Relaxed structures: Im-3m Ta(110) on C2/m Al2O3(100)

11 cells of Ta(110) on 5 of Al2O3(100), with [1-12] along [02-1]; the film is strained by +0.6% and −4.2% in the plane and +2.1% along its normal. The learned potential PET-MAD placed the film on the substrate, for up to three pairs of terminations. DFT then relaxed up to 6 Å on each side of the interface, with the rest of the substrate held and the rest of the film rigid, and the same atoms of each slab alone.

The interface (Al80O120Ta55), relaxed in r2SCAN+rVV10:
255
Lattice="-5.8057 5.6097 0 -8.7086 -5.6097 0 0 0 46.08" pbc="T T F"
O -7.257 -4.471 6.654
O -13.063 -1.299 6.679
O -10.161 -1.299 6.679
O -7.258 -1.299 6.679
O -4.355 -1.299 6.679
O -10.16 1.139 6.654
O -7.257 1.139 6.654
O -4.354 1.139 6.654
O -1.451 1.139 6.654
O -7.258 4.311 6.679
Al -11.611 -0.076 6.913
Al -8.708 -0.076 6.913
Al -5.805 -0.076 6.913
Al -2.902 -0.076 6.913
Al -5.805 5.534 6.913
Al -10.159 -2.891 7.492
Al -7.256 -2.891 7.492
Al -10.159 2.719 7.492
Al -7.256 2.719 7.492
Al -4.353 2.719 7.492
O -8.708 -2.907 8.508
O -5.805 -2.907 8.508
O -8.708 2.703 8.508
O -5.805 2.703 8.508
O -2.902 2.703 8.508
O -11.611 -0.051 8.731
O -8.708 -0.051 8.731
O -5.805 -0.051 8.731
O -2.902 -0.051 8.731
O -5.805 5.559 8.731
Al -13.062 -0.087 9.698
Al -10.159 -0.087 9.698
Al -7.256 -0.087 9.698
Al -4.354 -0.087 9.698
Al -1.451 -0.087 9.698
Al -8.708 -2.812 10.389
Al -5.805 -2.812 10.389
Al -8.708 2.798 10.389
Al -5.805 2.798 10.389
Al -2.902 2.798 10.389
O -10.159 -1.645 10.482
O -7.256 -1.645 10.482
O -4.354 -1.645 10.482
O -7.256 3.965 10.482
O -4.354 3.965 10.482
O -10.159 -4.156 10.587
O -7.256 -4.156 10.587
O -10.159 1.454 10.587
O -7.256 1.454 10.587
O -4.353 1.454 10.587
O -8.709 -2.974 12.335
O -5.806 -2.974 12.335
O -8.709 2.636 12.335
O -5.806 2.636 12.335
O -2.903 2.636 12.335
O -8.709 -5.504 12.463
Al -7.257 -4.326 12.505
O -11.611 0.106 12.463
O -8.709 0.106 12.463
O -5.806 0.106 12.463
O -2.903 0.106 12.463
Al -10.16 1.284 12.505
Al -7.257 1.284 12.505
Al -4.354 1.284 12.505
Al -1.451 1.284 12.505
Al -11.611 -1.447 13.273
Al -8.709 -1.447 13.273
Al -5.806 -1.447 13.273
Al -2.903 -1.448 13.273
Al -5.806 4.162 13.273
O -10.16 -1.497 14.255
O -7.257 -1.497 14.255
O -4.354 -1.497 14.255
O -7.257 4.113 14.255
O -4.354 4.113 14.255
O -10.16 -4.204 14.364
O -7.257 -4.204 14.364
O -10.16 1.406 14.364
O -7.257 1.406 14.364
O -4.354 1.406 14.364
Al -8.709 -4.253 15.346
Al -11.611 1.357 15.346
Al -8.709 1.357 15.346
Al -5.806 1.357 15.346
Al -2.903 1.357 15.346
Al -13.063 -1.375 16.114
Al -10.16 -1.375 16.114
Al -7.257 -1.375 16.114
Al -4.354 -1.375 16.114
Al -7.257 4.235 16.114
O -11.611 -0.197 16.156
O -8.709 -0.197 16.156
O -5.806 -0.197 16.156
O -2.903 -0.197 16.156
O -5.806 5.413 16.156
O -11.611 -2.727 16.284
O -8.709 -2.727 16.284
O -5.806 -2.727 16.284
O -8.709 2.883 16.284
O -5.806 2.883 16.284
O -10.16 -1.549 18.037
O -7.257 -1.549 18.037
O -4.354 -1.549 18.037
O -7.257 4.061 18.037
O -4.354 4.061 18.037
O -10.16 -4.079 18.165
O -7.257 -4.079 18.165
Al -8.709 -2.901 18.207
Al -5.806 -2.901 18.207
O -10.16 1.531 18.165
O -7.257 1.531 18.165
O -4.354 1.531 18.165
Al -8.709 2.709 18.207
Al -5.806 2.709 18.207
Al -2.903 2.709 18.207
Al -13.063 -0.022 18.975
Al -10.16 -0.022 18.975
Al -7.257 -0.022 18.975
Al -4.354 -0.022 18.975
Al -1.451 -0.022 18.975
O -11.611 -0.072 19.957
O -8.709 -0.072 19.957
O -5.806 -0.072 19.957
O -2.903 -0.072 19.957
O -5.806 5.538 19.957
O -11.611 -2.778 20.066
O -8.709 -2.779 20.066
O -5.806 -2.779 20.066
O -8.709 2.831 20.066
O -5.806 2.831 20.066
Al -10.16 -2.828 21.047
Al -7.257 -2.828 21.047
Al -10.16 2.782 21.047
Al -7.257 2.782 21.047
Al -4.354 2.782 21.047
Al -8.709 -5.559 21.816
Al -11.611 0.05 21.816
Al -8.709 0.05 21.816
Al -5.806 0.05 21.816
Al -2.903 0.05 21.816
O -7.257 -4.381 21.857
O -10.16 1.228 21.857
O -7.257 1.228 21.857
O -4.354 1.228 21.857
O -1.451 1.228 21.857
O -13.063 -1.302 21.985
O -10.16 -1.302 21.985
O -7.257 -1.302 21.985
O -4.354 -1.302 21.985
O -7.257 4.308 21.985
O -11.612 -0.115 23.746
O -8.714 -0.117 23.74
O -5.805 -0.126 23.739
O -2.903 -0.125 23.747
O -5.804 5.488 23.745
O -8.705 -2.655 23.862
O -5.797 -2.662 23.865
O -11.613 -2.648 23.875
Al -10.159 -1.474 23.904
Al -7.25 -1.481 23.901
Al -4.353 -1.475 23.922
O -8.711 2.958 23.879
O -5.811 2.964 23.875
Al -7.261 4.139 23.929
Al -4.357 4.138 23.92
Al -8.703 -4.205 24.681
Al -11.608 1.405 24.695
Al -8.722 1.406 24.688
Al -5.813 1.405 24.672
Al -2.903 1.406 24.685
O -4.364 1.356 25.645
O -7.255 -4.245 25.678
O -7.244 -1.367 25.746
O -1.445 1.349 25.652
O -10.163 1.371 25.7
O -7.265 1.358 25.655
O -4.359 -1.373 25.799
O -13.065 -1.339 25.789
O -10.149 -1.334 25.755
O -7.261 4.245 25.812
Al -11.592 -1.393 26.746
Al -8.695 -1.415 26.719
Al -5.823 -1.36 26.768
Al -2.913 -1.382 26.8
Al -5.798 4.216 26.79
Al -7.276 -4.192 27.543
Al -7.26 1.434 27.506
Al -4.352 1.424 27.519
Al -1.463 1.412 27.526
O -2.93 2.649 27.513
O -8.776 -2.95 27.553
O -5.89 -2.917 27.615
Al -10.201 1.478 27.573
O -8.731 2.628 27.584
O -5.821 2.636 27.579
O -8.684 -5.465 27.705
O -8.531 0.039 27.724
O -11.526 0.126 27.683
O -5.763 0.156 27.69
O -2.896 0.17 27.681
Ta -8.053 -0.341 29.868
Ta -11.138 0.04 29.951
Ta -8.403 -5.157 30.056
Ta -6.595 -2.966 30.116
Ta -9.673 -2.574 30.104
Ta -4.801 -0.927 30.237
Ta -2.827 0.965 30.16
Ta -6.001 1.563 30.191
Ta -9.254 2.167 30.251
Ta -4.107 3.492 30.274
Ta -7.329 4.064 30.358
Ta -9.505 -0.21 32.426
Ta -8.171 -2.746 32.464
Ta -11.281 -2.242 32.496
Ta -3.163 -1.24 32.521
Ta -6.369 -0.726 32.455
Ta -12.628 0.313 32.464
Ta -1.258 0.824 32.493
Ta -4.448 1.318 32.511
Ta -7.648 1.814 32.499
Ta -10.839 2.339 32.497
Ta -5.748 3.877 32.514
Ta -8.422 -5.045 34.867
Ta -6.575 -3.005 34.867
Ta -9.742 -2.495 34.867
Ta -4.728 -0.965 34.867
Ta -7.894 -0.455 34.867
Ta -11.061 0.055 34.867
Ta -2.88 1.075 34.867
Ta -6.047 1.585 34.867
Ta -9.214 2.095 34.867
Ta -4.2 3.624 34.867
Ta -7.366 4.134 34.867
Ta -8.158 -2.747 37.267
Ta -11.325 -2.237 37.267
Ta -3.144 -1.218 37.267
Ta -6.311 -0.708 37.267
Ta -9.478 -0.198 37.267
Ta -12.644 0.312 37.267
Ta -1.297 0.822 37.267
Ta -4.464 1.332 37.267
Ta -7.63 1.842 37.267
Ta -10.797 2.352 37.267
Ta -5.783 3.882 37.267
Ta -8.425 -5.044 39.528
Ta -6.578 -3.004 39.528
Ta -9.745 -2.494 39.528
Ta -4.731 -0.964 39.528
Ta -7.897 -0.454 39.528
Ta -11.064 0.056 39.528
Ta -2.883 1.076 39.528
Ta -6.05 1.586 39.528
Ta -9.217 2.096 39.528
Ta -4.203 3.626 39.528
Ta -7.369 4.136 39.528

The strained slab of Im-3m Ta(110) alone (Ta55), relaxed in r2SCAN+rVV10:
55
Lattice="-5.8057 5.6097 0 -8.7086 -5.6097 0 0 0 22.4" pbc="T T F"
Ta -8.423 -5.006 6.534
Ta -6.576 -2.966 6.534
Ta -9.743 -2.457 6.534
Ta -4.729 -0.926 6.534
Ta -7.895 -0.416 6.534
Ta -11.062 0.094 6.534
Ta -2.881 1.113 6.534
Ta -6.049 1.623 6.534
Ta -9.215 2.133 6.534
Ta -4.201 3.663 6.534
Ta -7.368 4.174 6.534
Ta -8.16 -2.712 8.834
Ta -11.327 -2.202 8.834
Ta -3.146 -1.182 8.834
Ta -6.313 -0.672 8.834
Ta -9.479 -0.162 8.834
Ta -12.646 0.348 8.834
Ta -1.299 0.858 8.834
Ta -4.466 1.368 8.834
Ta -7.632 1.878 8.834
Ta -10.799 2.388 8.834
Ta -5.785 3.918 8.834
Ta -8.424 -5.006 11.202
Ta -6.577 -2.966 11.202
Ta -9.743 -2.456 11.202
Ta -4.729 -0.926 11.202
Ta -7.896 -0.416 11.202
Ta -11.063 0.094 11.202
Ta -2.882 1.113 11.202
Ta -6.049 1.623 11.202
Ta -9.216 2.133 11.202
Ta -4.202 3.663 11.202
Ta -7.368 4.173 11.202
Ta -8.16 -2.709 13.602
Ta -11.327 -2.199 13.602
Ta -3.146 -1.179 13.602
Ta -6.313 -0.669 13.602
Ta -9.479 -0.159 13.602
Ta -12.646 0.351 13.602
Ta -1.299 0.861 13.602
Ta -4.465 1.371 13.602
Ta -7.632 1.881 13.602
Ta -10.799 2.391 13.602
Ta -5.785 3.921 13.602
Ta -8.427 -5.005 15.863
Ta -6.58 -2.965 15.863
Ta -9.746 -2.455 15.863
Ta -4.732 -0.925 15.863
Ta -7.899 -0.415 15.863
Ta -11.066 0.095 15.863
Ta -2.885 1.115 15.863
Ta -6.052 1.625 15.863
Ta -9.219 2.135 15.863
Ta -4.205 3.665 15.863
Ta -7.371 4.175 15.863
